Relaxed point defects in Li5Rb27Si32 (P1)

Each is one defect in a periodic cell, named by the atoms that it adds and removes. Nearby atoms may have rearranged, and its site needn't be the most stable one. Unless it was free, the lattice is the bulk crystal's, which may come from another functional.

Rb in place of one Si atom (Li5Rb28Si31, charge +1, atomic moments summing to 0.6 μB), relaxed in r2SCAN:
64
Lattice="-12.7855 0.0015 -0.0265 -0.2024 -0.1358 -12.9352 0.058 -12.9926 -0.0151" pbc="T T T"
Rb -2.586 -10.315 -12.512
Rb -2.979 -3.842 -12.508
Si -8.391 -5.253 -12.252
Si -6.506 -3.7 -12.216
Si -10.035 -11.776 -12.082
Si -11.901 -10.326 -11.932
Li -12.026 -8.031 -10.805
Rb -11.53 -3.017 -10.772
Rb -6.53 -9.262 -10.612
Si -6.634 -5.489 -10.577
Si -8.156 -3.652 -10.502
Si -10.106 -10.142 -10.378
Rb -3.42 -6.956 -10.231
Rb -1.652 -0.333 -10.186
Rb -8.31 -0.237 -9.425
Si -4.877 -12.131 -9.155
Rb -9.513 -6.735 -9.207
Si -0.228 -5.897 -9.164
Si -1.706 -4.001 -9.219
Si -3.393 -10.275 -9.149
Rb -5.116 -2.718 -9.037
Rb -0.151 -9.751 -8.395
Si -12.716 -4.028 -7.642
Si -5.103 -10.343 -7.506
Si -3.208 -11.88 -7.394
Si -1.846 -5.524 -7.394
Rb -8.64 -10.178 -7.06
Rb -9.182 -3.725 -7.111
Li -5.7 -12.752 -6.596
Li -12.12 -6.381 -6.572
Rb -5.78 -6.109 -6.477
Rb -2.721 -2.247 -6.156
Rb -11.836 -12.697 -6.014
Rb -2.446 -8.681 -5.966
Si -8.249 -0.55 -5.804
Si -9.621 -7.083 -5.732
Si -6.428 -2.172 -5.671
Si -11.433 -8.71 -5.509
Rb -11.5 -3.303 -4.186
Rb -6.332 -9.752 -4.087
Si -8.186 -2.167 -4.052
Si -11.254 -6.852 -3.964
Si -6.6 -0.387 -4.024
Si -9.665 -8.627 -3.918
Rb -3.243 -12.107 -3.757
Rb -1.816 -5.6 -3.816
Rb -8.136 -5.534 -2.932
Rb -9.51 -11.979 -2.822
Si -4.878 -6.833 -2.702
Si -3.355 -8.668 -2.6
Rb -5.066 -3.219 -2.608
Si -1.67 -2.157 -2.636
Si -0.134 -0.325 -2.617
Rb -12.743 -9.645 -2.396
Si -5.111 -8.545 -0.994
Si -12.72 -2.102 -1.017
Si -3.227 -6.989 -0.919
Si -1.808 -0.55 -0.873
Rb -9.085 -1.938 -0.653
Rb -12.247 -5.778 -0.621
Rb -8.739 -8.484 -0.518
Li -12.103 -12.587 -0.213
Rb -5.451 -12.828 -0.07
Li -5.704 -6.085 -0.139

Rb in place of one Si atom (Li5Rb28Si31, charge +3), relaxed in r2SCAN:
64
Lattice="-12.7855 0.0015 -0.0265 -0.2024 -0.1358 -12.9352 0.058 -12.9926 -0.0151" pbc="T T T"
Rb -2.558 -10.545 -12.518
Si -8.481 -5.289 -12.475
Rb -2.918 -3.953 -12.481
Rb -12.756 -6.878 -12.29
Si -6.556 -3.807 -12.267
Si -9.811 -11.652 -12.098
Si -11.741 -10.238 -12.072
Si -6.847 -5.634 -10.683
Si -8.319 -3.753 -10.658
Rb -11.723 -2.857 -10.67
Rb -6.506 -9.317 -10.645
Si -11.538 -12.13 -10.504
Si -10.182 -10.164 -10.245
Rb -1.967 -0.615 -10.105
Rb -3.575 -7.041 -10.019
Li -0.295 -10.021 -9.808
Rb -9.921 -6.781 -9.464
Rb -8.35 -0.33 -9.44
Si -4.825 -12.008 -9.142
Si -3.045 -10.396 -9.062
Si -0.484 -5.738 -9.07
Rb -5.357 -2.708 -9.084
Si -2.036 -3.935 -9.016
Si -4.914 -10.124 -7.588
Si -0.14 -3.841 -7.581
Rb -9.224 -3.678 -7.251
Si -3.304 -11.913 -7.246
Si -1.94 -5.432 -7.174
Rb -8.482 -10.252 -7.148
Rb -12.399 -11.999 -6.978
Li -12.273 -6.254 -6.819
Li -5.732 -12.738 -6.59
Rb -5.365 -6.015 -6.471
Rb -2.161 -8.737 -6.099
Rb -2.906 -2.202 -6.019
Si -8.298 -0.564 -5.814
Si -11.352 -8.529 -5.56
Si -6.507 -2.219 -5.606
Si -10.101 -6.587 -5.344
Rb -11.632 -2.172 -4.874
Rb -6.121 -9.741 -4.132
Si -9.662 -8.38 -3.999
Si -8.271 -2.121 -4.002
Si -6.649 -0.366 -4.026
Rb -3.248 -12.123 -3.667
Rb -1.608 -5.539 -3.661
Rb -7.558 -5.425 -3.145
Rb -9.612 -11.927 -2.952
Si -1.567 -2.13 -2.669
Si -3.149 -8.686 -2.612
Si -4.611 -6.82 -2.628
Rb -4.946 -3.02 -2.508
Si -0.204 -0.182 -2.489
Rb -12.678 -9.717 -2.446
Rb -10.735 -4.573 -2.184
Si -4.955 -8.634 -1.039
Si -12.673 -2.065 -1.005
Si -3.055 -7.136 -0.795
Si -1.862 -0.672 -0.797
Rb -8.524 -8.531 -0.52
Rb -8.995 -1.709 -0.536
Li -5.595 -6.161 -0.135
Rb -5.47 -12.752 -0.027
Li -12.112 -12.626 -0.045

Rb in place of one Si atom (Li5Rb28Si31, charge -1), relaxed in r2SCAN:
64
Lattice="-12.7855 0.0015 -0.0265 -0.2024 -0.1358 -12.9352 0.058 -12.9926 -0.0151" pbc="T T T"
Li -6.025 -6.157 -12.921
Rb -3.083 -3.726 -12.553
Rb -2.688 -10.407 -12.508
Rb -12.88 -7.158 -12.34
Si -8.5 -5.285 -12.098
Si -6.652 -3.677 -12.137
Si -10.128 -12.141 -12.046
Si -11.931 -10.539 -11.972
Rb -11.739 -3.644 -11.289
Rb -6.486 -9.089 -10.549
Si -8.348 -3.536 -10.477
Si -6.811 -5.365 -10.36
Rb -1.548 -0.273 -10.305
Si -10.254 -10.601 -10.182
Rb -7.643 -13.041 -9.9
Rb -3.553 -6.77 -9.882
Li -12.827 -10.084 -9.568
Rb -9.938 -7.124 -9.299
Si -4.485 -11.81 -9.21
Si -1.754 -3.774 -9.161
Si -2.849 -10.086 -9.052
Rb -5.097 -2.561 -9.107
Rb -10.868 -0.944 -8.991
Si -0.398 -5.743 -8.927
Si -12.705 -3.719 -7.668
Si -4.749 -10.012 -7.575
Si -2.997 -11.679 -7.298
Si -1.882 -5.083 -7.158
Rb -8.614 -10.165 -7.142
Rb -9.045 -3.868 -7.137
Li -5.57 -12.499 -6.739
Li -12.067 -6.104 -6.526
Rb -12.251 -11.894 -6.159
Rb -5.605 -5.825 -6.24
Rb -2.706 -1.958 -6.154
Rb -2.013 -8.404 -6.09
Si -8.262 -0.535 -6.103
Si -6.334 -1.999 -5.807
Si -11.329 -8.518 -5.667
Si -9.433 -7.014 -5.703
Rb -6.33 -9.41 -4.257
Rb -11.55 -3.043 -4.32
Si -6.663 -0.127 -4.3
Si -8.127 -2.014 -4.225
Si -11.202 -6.708 -4.049
Si -9.706 -8.56 -3.911
Rb -3.322 -11.856 -3.775
Rb -1.646 -5.453 -3.425
Rb -9.638 -11.986 -2.925
Si -1.883 -1.998 -2.791
Rb -8.26 -5.474 -2.733
Si -0.294 -0.215 -2.737
Rb -5.201 -2.985 -2.584
Si -3.376 -8.473 -2.54
Si -4.867 -6.604 -2.53
Rb -12.719 -9.596 -2.441
Si -0.12 -2.074 -1.193
Si -5.246 -8.482 -1.034
Si -1.936 -0.459 -0.969
Si -3.358 -6.991 -0.665
Rb -9.214 -1.975 -0.729
Rb -5.834 -12.315 -0.625
Rb -8.915 -8.71 -0.327
Li -12.172 -12.703 -0.248

Rb in place of one Si atom (Li5Rb28Si31, charge -3), relaxed in r2SCAN:
64
Lattice="-12.7855 0.0015 -0.0265 -0.2024 -0.1358 -12.9352 0.058 -12.9926 -0.0151" pbc="T T T"
Rb -2.451 -10.265 -12.659
Rb -2.846 -3.995 -12.518
Si -11.72 -9.906 -12.307
Si -8.286 -5.184 -12.338
Si -6.419 -3.612 -12.136
Si -10.082 -11.677 -11.996
Rb -6.588 -9.27 -10.738
Si -6.609 -5.508 -10.62
Si -10.1 -9.863 -10.452
Si -8.153 -3.684 -10.499
Rb -11.664 -2.908 -10.526
Rb -2.603 -0.852 -10.376
Li -12.331 -8.439 -10.204
Rb -3.475 -7.152 -10.201
Rb -12.733 -11.731 -9.355
Rb -8.586 -0.215 -9.403
Si -3.436 -10.54 -9.329
Rb -9.667 -6.653 -9.313
Si -5.229 -12.104 -9.124
Si -0.424 -6.036 -9.078
Si -1.858 -4.104 -9.114
Rb -5.322 -2.809 -8.753
Si -5.058 -10.22 -7.607
Si -12.871 -4.155 -7.559
Si -3.402 -12.015 -7.477
Rb -8.688 -10.08 -7.275
Si -2.025 -5.646 -7.309
Rb -9.267 -3.539 -7.023
Li -12.068 -6.364 -6.589
Li -5.766 -12.68 -6.545
Rb -1.88 -8.996 -6.505
Rb -5.575 -6.446 -6.426
Rb -2.558 -2.178 -6.123
Rb -11.613 -12.38 -5.775
Si -9.468 -6.941 -5.801
Si -11.275 -8.569 -5.582
Si -8.19 -0.362 -5.645
Si -6.445 -2.079 -5.466
Rb -6.286 -9.712 -4.198
Rb -11.489 -3.143 -4.128
Si -9.522 -8.484 -3.975
Si -11.093 -6.702 -4.012
Si -6.501 -0.248 -3.877
Rb -3.145 -12.046 -3.804
Rb -1.692 -5.598 -3.822
Si -8.196 -1.921 -3.848
Rb -8.055 -5.343 -2.999
Si -3.335 -8.546 -2.786
Si -4.863 -6.717 -2.703
Rb -9.49 -11.768 -2.604
Rb -12.713 -9.531 -2.587
Si -1.619 -2.115 -2.608
Rb -4.986 -3.07 -2.485
Si -0.118 -0.254 -2.482
Si -5.037 -8.537 -1.101
Si -3.169 -6.993 -0.982
Si -12.755 -2.043 -0.881
Si -1.873 -0.531 -0.842
Rb -8.602 -8.423 -0.567
Rb -9.184 -1.804 -0.443
Rb -11.919 -6.194 -0.281
Li -5.639 -6.048 -0.167
Rb -5.698 -12.561 -0.103
Li -12.131 -12.443 -0.053

Rb in place of one Si atom (Li5Rb28Si31, charge +2, atomic moments summing to 0.3 μB), relaxed in r2SCAN:
64
Lattice="-12.7855 0.0015 -0.0265 -0.2024 -0.1358 -12.9352 0.058 -12.9926 -0.0151" pbc="T T T"
Rb -5.668 -12.938 -12.932
Rb -2.517 -10.553 -12.554
Rb -2.907 -3.954 -12.514
Si -8.495 -5.286 -12.44
Rb -12.713 -6.885 -12.279
Si -6.559 -3.812 -12.228
Si -9.803 -11.681 -12.119
Si -11.723 -10.253 -12.086
Rb -11.728 -2.857 -10.681
Rb -6.529 -9.326 -10.647
Si -6.866 -5.642 -10.648
Si -8.324 -3.748 -10.621
Si -11.526 -12.131 -10.505
Si -10.142 -10.183 -10.271
Rb -1.938 -0.597 -10.096
Rb -3.579 -7.031 -10.046
Li -0.268 -10.014 -9.807
Rb -9.945 -6.817 -9.356
Rb -8.35 -0.289 -9.397
Si -4.81 -12.013 -9.157
Si -3.051 -10.38 -9.078
Si -0.502 -5.735 -9.075
Si -2.036 -3.916 -9.089
Rb -5.342 -2.716 -9.064
Si -4.927 -10.136 -7.601
Si -0.182 -3.834 -7.593
Si -3.289 -11.9 -7.262
Si -2.014 -5.386 -7.225
Rb -9.241 -3.73 -7.198
Rb -8.564 -10.133 -7.021
Rb -12.336 -11.89 -6.932
Li -12.347 -6.269 -6.757
Li -5.734 -12.714 -6.59
Rb -5.41 -6.094 -6.491
Rb -2.155 -8.709 -6.118
Rb -2.898 -2.187 -6.039
Si -8.29 -0.568 -5.803
Si -11.391 -8.519 -5.656
Si -6.49 -2.213 -5.622
Si -10.269 -6.565 -5.209
Rb -11.621 -2.215 -4.857
Rb -6.127 -9.742 -4.101
Si -9.58 -8.382 -4.01
Si -8.246 -2.144 -4.005
Si -6.636 -0.378 -4.019
Rb -3.242 -12.102 -3.674
Rb -1.557 -5.575 -3.718
Rb -7.594 -5.506 -3.169
Rb -9.602 -11.896 -2.973
Si -1.569 -2.124 -2.691
Si -3.14 -8.676 -2.603
Si -4.586 -6.796 -2.607
Rb -12.597 -9.607 -2.533
Rb -4.956 -3.064 -2.522
Si -0.216 -0.16 -2.5
Rb -10.759 -4.687 -2.182
Si -12.647 -2.068 -1.055
Si -4.938 -8.612 -1.021
Si -3.023 -7.128 -0.787
Si -1.848 -0.695 -0.797
Rb -9.007 -1.755 -0.564
Rb -8.546 -8.525 -0.548
Li -12.083 -12.624 -0.069
Li -5.606 -6.151 -0.119

Rb in place of one Si atom (Li5Rb28Si31, charge -2, atomic moments summing to 0.4 μB), relaxed in r2SCAN:
64
Lattice="-12.7855 0.0015 -0.0265 -0.2024 -0.1358 -12.9352 0.058 -12.9926 -0.0151" pbc="T T T"
Rb -2.444 -10.261 -12.641
Rb -2.87 -3.978 -12.549
Si -8.29 -5.178 -12.336
Si -11.752 -9.981 -12.223
Si -6.421 -3.607 -12.135
Si -10.047 -11.699 -11.992
Rb -6.574 -9.253 -10.719
Si -6.613 -5.498 -10.611
Rb -11.642 -2.916 -10.579
Si -8.156 -3.675 -10.5
Si -10.084 -9.916 -10.418
Rb -2.552 -0.806 -10.41
Li -12.268 -8.402 -10.217
Rb -3.453 -7.106 -10.212
Rb -8.553 -0.225 -9.398
Rb -12.718 -11.708 -9.258
Si -3.401 -10.486 -9.296
Rb -9.645 -6.668 -9.324
Si -5.167 -12.085 -9.106
Si -0.399 -5.99 -9.076
Si -1.838 -4.066 -9.14
Rb -5.301 -2.796 -8.79
Si -5.03 -10.22 -7.569
Si -12.864 -4.111 -7.564
Si -3.352 -11.988 -7.461
Rb -8.646 -10.085 -7.253
Si -2.016 -5.585 -7.318
Rb -9.269 -3.568 -7.049
Li -12.07 -6.358 -6.596
Li -5.755 -12.683 -6.548
Rb -1.934 -8.916 -6.433
Rb -5.59 -6.416 -6.431
Rb -2.626 -2.198 -6.122
Rb -11.596 -12.363 -5.755
Si -9.49 -6.977 -5.799
Si -8.212 -0.392 -5.681
Si -11.289 -8.604 -5.597
Si -6.463 -2.094 -5.505
Rb -6.292 -9.706 -4.177
Rb -11.506 -3.181 -4.131
Si -9.545 -8.521 -3.977
Si -11.125 -6.747 -4.019
Si -8.218 -1.96 -3.89
Si -6.544 -0.265 -3.911
Rb -3.188 -12.04 -3.793
Rb -1.709 -5.594 -3.812
Rb -8.07 -5.38 -2.999
Si -3.327 -8.559 -2.774
Si -4.858 -6.73 -2.692
Rb -9.474 -11.795 -2.597
Si -1.637 -2.103 -2.646
Rb -12.693 -9.551 -2.54
Rb -5.019 -3.07 -2.499
Si -0.121 -0.249 -2.504
Si -5.034 -8.551 -1.092
Si -3.162 -7.008 -0.973
Si -12.774 -2.043 -0.92
Si -1.883 -0.519 -0.876
Rb -8.641 -8.439 -0.54
Rb -9.175 -1.823 -0.477
Rb -11.958 -6.177 -0.326
Li -5.647 -6.054 -0.164
Rb -5.719 -12.539 -0.102
Li -12.138 -12.473 -0.04

Li in place of one Si atom (Li6Rb27Si31, charge +1, atomic moments summing to 0.6 μB), relaxed in r2SCAN:
64
Lattice="-12.7855 0.0015 -0.0265 -0.2024 -0.1358 -12.9352 0.058 -12.9926 -0.0151" pbc="T T T"
Li -6.014 -6.34 -12.834
Rb -2.47 -10.313 -12.54
Rb -2.956 -3.785 -12.454
Si -10.071 -11.986 -12.417
Si -8.466 -5.37 -12.238
Si -11.581 -10.109 -11.967
Si -7.863 -3.427 -11.013
Rb -11.596 -2.326 -10.858
Si -9.549 -10.444 -10.726
Si -11.367 -11.943 -10.373
Rb -6.283 -8.976 -10.444
Si -7.122 -5.542 -10.248
Li -9.907 -4.881 -10.178
Rb -1.92 -0.393 -10.177
Rb -3.034 -6.817 -9.95
Li -0.414 -10.207 -9.684
Rb -8.202 -0.297 -9.475
Rb -10.334 -7.753 -9.174
Si -12.596 -5.22 -9.196
Si -4.763 -11.862 -9.08
Si -3.035 -10.211 -9.061
Si -1.633 -3.68 -9.142
Rb -5.118 -2.67 -8.972
Si -12.617 -3.34 -7.645
Si -4.779 -10.051 -7.44
Si -3.105 -11.798 -7.283
Si -1.394 -5.176 -7.305
Rb -9.012 -3.724 -7.212
Rb -8.455 -10.244 -7.143
Rb -12.081 -12.53 -6.721
Li -5.588 -12.623 -6.588
Rb -5.899 -6.303 -6.589
Li -11.889 -6.103 -6.58
Rb -1.932 -8.546 -6.07
Rb -2.716 -2.114 -6.026
Si -8.155 -0.524 -5.92
Si -9.471 -7.028 -5.814
Si -11.26 -8.671 -5.725
Si -6.298 -2.088 -5.657
Rb -11.551 -3.129 -4.263
Rb -6.205 -9.582 -4.11
Si -11.203 -6.851 -4.104
Si -8.133 -2.096 -4.143
Si -6.595 -0.263 -4.068
Si -9.581 -8.603 -4.034
Rb -3.269 -11.916 -3.686
Rb -1.733 -5.509 -3.592
Rb -9.714 -12.028 -3.17
Rb -8.186 -5.484 -2.98
Si -0.283 -0.28 -2.68
Si -1.843 -2.077 -2.631
Rb -12.64 -9.608 -2.524
Si -3.272 -8.434 -2.517
Si -4.911 -6.698 -2.434
Rb -5.203 -3.077 -2.432
Si -0.041 -2.089 -1.079
Si -5.056 -8.602 -0.937
Rb -9.266 -2.095 -0.881
Si -1.885 -0.505 -0.842
Rb -8.631 -8.513 -0.654
Si -3.285 -6.962 -0.63
Li -12.214 -12.535 -0.231
Rb -5.916 -12.219 -0.151
Rb -12.03 -6.092 -0.051

Li in place of one Si atom (Li6Rb27Si31, charge +3), relaxed in r2SCAN:
64
Lattice="-12.7855 0.0015 -0.0265 -0.2024 -0.1358 -12.9352 0.058 -12.9926 -0.0151" pbc="T T T"
Li -12.467 -12.756 -12.924
Rb -2.744 -10.453 -12.559
Rb -2.991 -3.889 -12.402
Rb -12.603 -6.754 -12.215
Si -8.317 -5.197 -12.22
Si -6.516 -3.562 -12.174
Si -11.884 -10.302 -12.074
Si -9.768 -11.398 -11.874
Rb -6.399 -9.15 -10.648
Rb -11.613 -2.893 -10.583
Si -11.52 -12.155 -10.459
Si -6.542 -5.358 -10.537
Si -8.167 -3.606 -10.461
Si -10.578 -9.957 -10.088
Rb -2.007 -0.677 -10.139
Li -0.55 -10.401 -9.859
Rb -3.397 -6.949 -9.872
Rb -8.261 -0.282 -9.418
Rb -9.439 -6.616 -9.315
Si -4.824 -11.937 -9.142
Si -3.068 -10.314 -9.097
Si -1.727 -4.084 -8.863
Rb -5.154 -2.582 -8.926
Si -0.127 -5.819 -8.732
Li -11.915 -8.317 -8.34
Si -4.841 -10.103 -7.526
Si -12.678 -3.829 -7.352
Si -3.205 -11.898 -7.323
Rb -8.397 -10.235 -7.346
Rb -9.055 -3.574 -7.059
Si -1.681 -5.399 -6.878
Rb -12.134 -12.425 -6.824
Li -5.662 -12.575 -6.55
Li -11.988 -6.114 -6.402
Rb -5.305 -5.868 -6.179
Rb -2.108 -8.78 -6.005
Rb -2.739 -2.121 -5.928
Si -11.24 -8.637 -5.752
Si -9.496 -7.052 -5.764
Si -8.28 -0.382 -5.767
Si -6.406 -1.942 -5.555
Rb -6.314 -9.51 -4.178
Rb -11.497 -2.749 -4.167
Si -6.64 -0.104 -3.978
Si -8.17 -1.929 -3.949
Si -10.153 -8.034 -3.817
Rb -3.281 -11.996 -3.68
Rb -1.533 -5.498 -3.309
Rb -9.691 -11.827 -2.878
Rb -8.053 -5.26 -2.831
Si -3.342 -8.51 -2.625
Si -1.706 -2.068 -2.573
Si -4.8 -6.631 -2.537
Rb -5.057 -2.967 -2.496
Si -0.246 -0.19 -2.453
Rb -0.107 -9.689 -2.399
Si -5.143 -8.534 -1.055
Si -0.031 -2.056 -0.88
Si -1.962 -0.556 -0.769
Si -3.235 -7.072 -0.713
Rb -8.688 -8.347 -0.47
Rb -9.22 -1.879 -0.519
Rb -5.641 -12.722 -0.138
Li -5.655 -6.012 -0.051

Li in place of one Si atom (Li6Rb27Si31, charge -3), relaxed in r2SCAN:
64
Lattice="-12.7855 0.0015 -0.0265 -0.2024 -0.1358 -12.9352 0.058 -12.9926 -0.0151" pbc="T T T"
Rb -12.327 -6.14 -12.954
Rb -2.327 -10.109 -12.414
Rb -3.003 -3.772 -12.398
Si -9.849 -11.864 -12.278
Si -8.301 -5.328 -12.288
Si -6.559 -3.625 -12.106
Si -11.641 -10.234 -11.89
Rb -11.666 -2.673 -10.555
Si -9.677 -10.28 -10.533
Rb -6.378 -9.062 -10.54
Si -6.621 -5.447 -10.501
Si -8.307 -3.769 -10.487
Si -11.265 -12.071 -10.324
Rb -1.818 -0.234 -10.062
Rb -3.279 -6.83 -10.032
Rb -9.907 -6.859 -9.504
Rb -8.221 -0.383 -9.469
Si -4.922 -11.969 -9.064
Si -3.263 -10.244 -9.075
Si -0.352 -5.413 -8.985
Si -1.905 -3.595 -9.031
Li -11.745 -9.8 -8.869
Rb -5.231 -2.636 -8.936
Si -5.004 -10.149 -7.454
Si -0.162 -3.596 -7.379
Si -3.251 -11.808 -7.291
Rb -8.507 -10.307 -7.246
Si -2.003 -5.156 -7.224
Rb -9.341 -3.806 -7.057
Li -12.138 -6.202 -6.661
Li -5.713 -12.687 -6.576
Rb -5.931 -6.271 -6.626
Rb -12.014 -12.451 -6.461
Rb -2.069 -8.579 -6.232
Si -11.408 -8.72 -6.129
Si -9.503 -7.166 -6.045
Rb -2.88 -2.046 -5.88
Si -8.235 -0.596 -5.852
Si -6.451 -2.242 -5.648
Si -9.693 -8.896 -4.396
Rb -6.339 -9.68 -4.206
Li -11.28 -6.949 -4.149
Si -6.578 -0.38 -4.082
Rb -11.669 -3.056 -4.045
Si -8.201 -2.136 -4.038
Rb -3.305 -11.896 -3.676
Rb -1.92 -5.469 -3.621
Rb -8.331 -5.648 -3.126
Rb -9.63 -12.043 -3.019
Rb -12.668 -9.554 -2.649
Si -3.342 -8.553 -2.578
Si -5.016 -6.859 -2.549
Rb -5.223 -3.25 -2.504
Si -0.299 -0.163 -2.528
Si -1.882 -1.949 -2.423
Si -5.127 -8.711 -0.987
Rb -8.77 -8.55 -0.823
Si -3.366 -7.025 -0.762
Si -0.11 -1.913 -0.85
Rb -9.27 -2.138 -0.668
Si -1.921 -0.274 -0.72
Li -12.106 -12.488 -0.053
Rb -5.574 -12.533 -0.115
Li -5.747 -6.112 -0.067

Li in place of one Si atom (Li6Rb27Si31, charge +2, atomic moments summing to 0.3 μB), relaxed in r2SCAN:
64
Lattice="-12.7855 0.0015 -0.0265 -0.2024 -0.1358 -12.9352 0.058 -12.9926 -0.0151" pbc="T T T"
Li -12.463 -12.749 -12.938
Rb -2.721 -10.456 -12.568
Rb -2.984 -3.9 -12.391
Rb -12.615 -6.772 -12.175
Si -8.324 -5.179 -12.23
Si -6.515 -3.552 -12.184
Si -11.874 -10.302 -12.089
Si -9.761 -11.401 -11.889
Rb -6.428 -9.151 -10.63
Rb -11.624 -2.907 -10.569
Si -11.515 -12.144 -10.465
Si -6.551 -5.347 -10.547
Si -8.166 -3.585 -10.468
Si -10.561 -9.95 -10.106
Rb -1.976 -0.672 -10.128
Li -0.522 -10.352 -9.853
Rb -3.405 -6.94 -9.844
Rb -8.27 -0.246 -9.391
Rb -9.457 -6.589 -9.292
Si -4.814 -11.943 -9.163
Si -3.059 -10.321 -9.103
Si -1.731 -4.057 -8.872
Rb -5.15 -2.589 -8.923
Si -0.156 -5.85 -8.715
Li -11.844 -8.32 -8.22
Si -4.846 -10.112 -7.542
Si -12.691 -3.849 -7.367
Si -3.207 -11.904 -7.332
Rb -8.46 -10.151 -7.241
Rb -9.079 -3.612 -7.037
Si -1.723 -5.41 -6.913
Rb -12.115 -12.345 -6.796
Li -5.676 -12.563 -6.563
Li -11.943 -6.171 -6.338
Rb -5.386 -5.928 -6.214
Rb -2.097 -8.762 -6.021
Rb -2.729 -2.143 -5.948
Si -9.431 -7.039 -5.772
Si -8.273 -0.39 -5.788
Si -11.288 -8.721 -5.651
Si -6.405 -1.947 -5.556
Rb -6.362 -9.454 -4.179
Rb -11.497 -2.795 -4.175
Si -8.174 -1.916 -3.954
Si -6.644 -0.093 -3.994
Si -10.056 -8.079 -3.843
Rb -3.282 -11.989 -3.7
Rb -1.51 -5.54 -3.349
Rb -9.718 -11.78 -2.963
Rb -8.069 -5.283 -2.881
Si -3.347 -8.523 -2.615
Si -1.704 -2.085 -2.575
Si -4.788 -6.63 -2.527
Rb -5.059 -2.979 -2.508
Si -0.25 -0.2 -2.456
Rb -0.068 -9.658 -2.445
Si -5.142 -8.528 -1.041
Si -0.036 -2.058 -0.875
Si -1.97 -0.566 -0.776
Si -3.223 -7.077 -0.708
Rb -8.694 -8.34 -0.485
Rb -9.23 -1.854 -0.529
Rb -5.637 -12.723 -0.133
Li -5.661 -6.011 -0.053

Si in place of one Rb atom (Li5Rb26Si33, charge +1), relaxed in r2SCAN:
64
Lattice="-12.7855 0.0015 -0.0265 -0.2024 -0.1358 -12.9352 0.058 -12.9926 -0.0151" pbc="T T T"
Rb -2.874 -3.956 -12.557
Rb -2.603 -10.336 -12.518
Si -9.865 -11.801 -12.345
Si -8.235 -5.256 -12.339
Si -6.428 -3.634 -12.235
Si -11.75 -10.299 -12.128
Rb -11.059 -6.771 -11.129
Rb -6.527 -9.024 -10.703
Rb -11.56 -2.751 -10.742
Si -9.951 -10.197 -10.563
Si -8.19 -3.615 -10.619
Si -11.39 -12.118 -10.514
Si -6.613 -5.395 -10.536
Rb -1.829 -0.56 -10.187
Rb -3.373 -6.984 -10.072
Li -0.108 -10.049 -9.745
Rb -8.136 -0.185 -9.591
Si -4.641 -11.869 -9.322
Si -2.857 -10.282 -9.082
Si -1.533 -4.181 -9.14
Rb -5.047 -2.606 -9.129
Si -0.35 -6.054 -8.297
Si -4.827 -10.05 -7.728
Si -11.103 -7.288 -7.745
Rb -8.598 -9.867 -7.416
Si -12.852 -3.736 -7.394
Rb -9.231 -3.654 -7.365
Si -3.208 -11.832 -7.33
Si -2.016 -5.099 -6.913
Li -5.681 -12.57 -6.76
Rb -12.107 -12.377 -6.763
Rb -5.7 -5.873 -6.502
Rb -2.25 -8.547 -6.081
Si -8.25 -0.394 -5.99
Li -12.406 -5.838 -5.91
Si -6.469 -2.066 -5.876
Rb -2.888 -1.981 -5.881
Si -9.85 -6.668 -5.724
Si -11.598 -8.38 -5.628
Rb -6.239 -9.716 -4.375
Si -9.628 -8.569 -4.365
Si -8.214 -2.041 -4.252
Si -6.58 -0.304 -4.208
Rb -11.547 -2.999 -4.113
Si -11.285 -6.812 -3.812
Rb -3.287 -11.955 -3.706
Rb -1.751 -5.493 -3.226
Rb -9.647 -12.001 -3.095
Rb -8.182 -5.366 -2.91
Si -3.388 -8.603 -2.668
Si -4.988 -6.836 -2.661
Rb -5.155 -3.136 -2.663
Si -1.79 -2.022 -2.584
Si -0.267 -0.184 -2.629
Rb -0.03 -9.553 -2.368
Si -5.235 -8.729 -1.154
Si -0.007 -1.986 -1.007
Rb -8.744 -8.524 -0.823
Si -3.433 -7.146 -0.793
Si -1.88 -0.435 -0.821
Rb -9.124 -2 -0.746
Rb -5.547 -12.672 -0.232
Li -12.114 -12.575 -0.159
Li -5.701 -6.069 -0.13

Si in place of one Rb atom (Li5Rb26Si33, charge -1), relaxed in r2SCAN:
64
Lattice="-12.7855 0.0015 -0.0265 -0.2024 -0.1358 -12.9352 0.058 -12.9926 -0.0151" pbc="T T T"
Rb -12.367 -6.277 -12.686
Si -9.908 -11.67 -12.379
Rb -2.486 -10.599 -12.32
Si -8.417 -5.341 -12.343
Rb -3.065 -3.801 -12.302
Si -11.71 -10.078 -12.169
Si -6.678 -3.641 -12.244
Si -11.517 -11.931 -10.586
Si -9.934 -10.127 -10.554
Rb -6.595 -8.933 -10.635
Si -8.452 -3.676 -10.64
Si -6.767 -5.378 -10.545
Rb -12.21 -2.41 -10.515
Rb -3.415 -7.114 -9.888
Li -12.725 -9.699 -9.737
Rb -8.327 -0.243 -9.666
Si -4.874 -11.624 -9.555
Rb -9.897 -6.784 -9.405
Rb -5.199 -2.617 -9.202
Si -2.743 -10.518 -8.876
Si -0.393 -5.843 -8.912
Si -1.965 -4.034 -8.934
Si -3.142 -12.901 -8.597
Si -4.843 -10.049 -7.71
Si -12.864 -3.89 -7.507
Rb -8.537 -10.167 -7.236
Rb -9.234 -3.682 -7.228
Rb -12.584 -12.522 -7.147
Si -1.881 -5.443 -7.031
Li -5.533 -12.703 -6.821
Si -3.174 -11.471 -6.697
Li -12.073 -6.281 -6.543
Rb -5.601 -5.962 -6.511
Si -8.093 -0.527 -6.072
Rb -2.746 -2.174 -5.989
Rb -1.918 -8.554 -5.854
Si -9.474 -6.982 -5.868
Si -6.323 -2.171 -5.769
Si -11.206 -8.684 -5.721
Rb -6.035 -9.618 -4.296
Rb -11.519 -3.192 -4.248
Si -8.131 -2.037 -4.218
Si -6.505 -0.282 -4.246
Si -9.438 -8.602 -4.122
Si -11.108 -6.893 -4.062
Rb -1.611 -5.566 -3.419
Rb -3.217 -12.055 -3.327
Rb -9.657 -12.015 -3.301
Rb -8.072 -5.438 -3.029
Rb -12.59 -9.714 -2.594
Rb -5.1 -3.099 -2.56
Si -1.737 -2.151 -2.598
Si -4.772 -6.81 -2.491
Si -0.12 -0.411 -2.517
Si -3.186 -8.596 -2.439
Si -12.782 -2.303 -1.012
Si -5.049 -8.665 -0.948
Rb -8.642 -8.468 -0.767
Rb -9.304 -2.022 -0.742
Si -1.771 -0.679 -0.723
Si -3.23 -7.079 -0.605
Rb -5.798 -12.428 -0.193
Li -12.136 -12.615 -0.111
Li -5.689 -6.05 -0.063
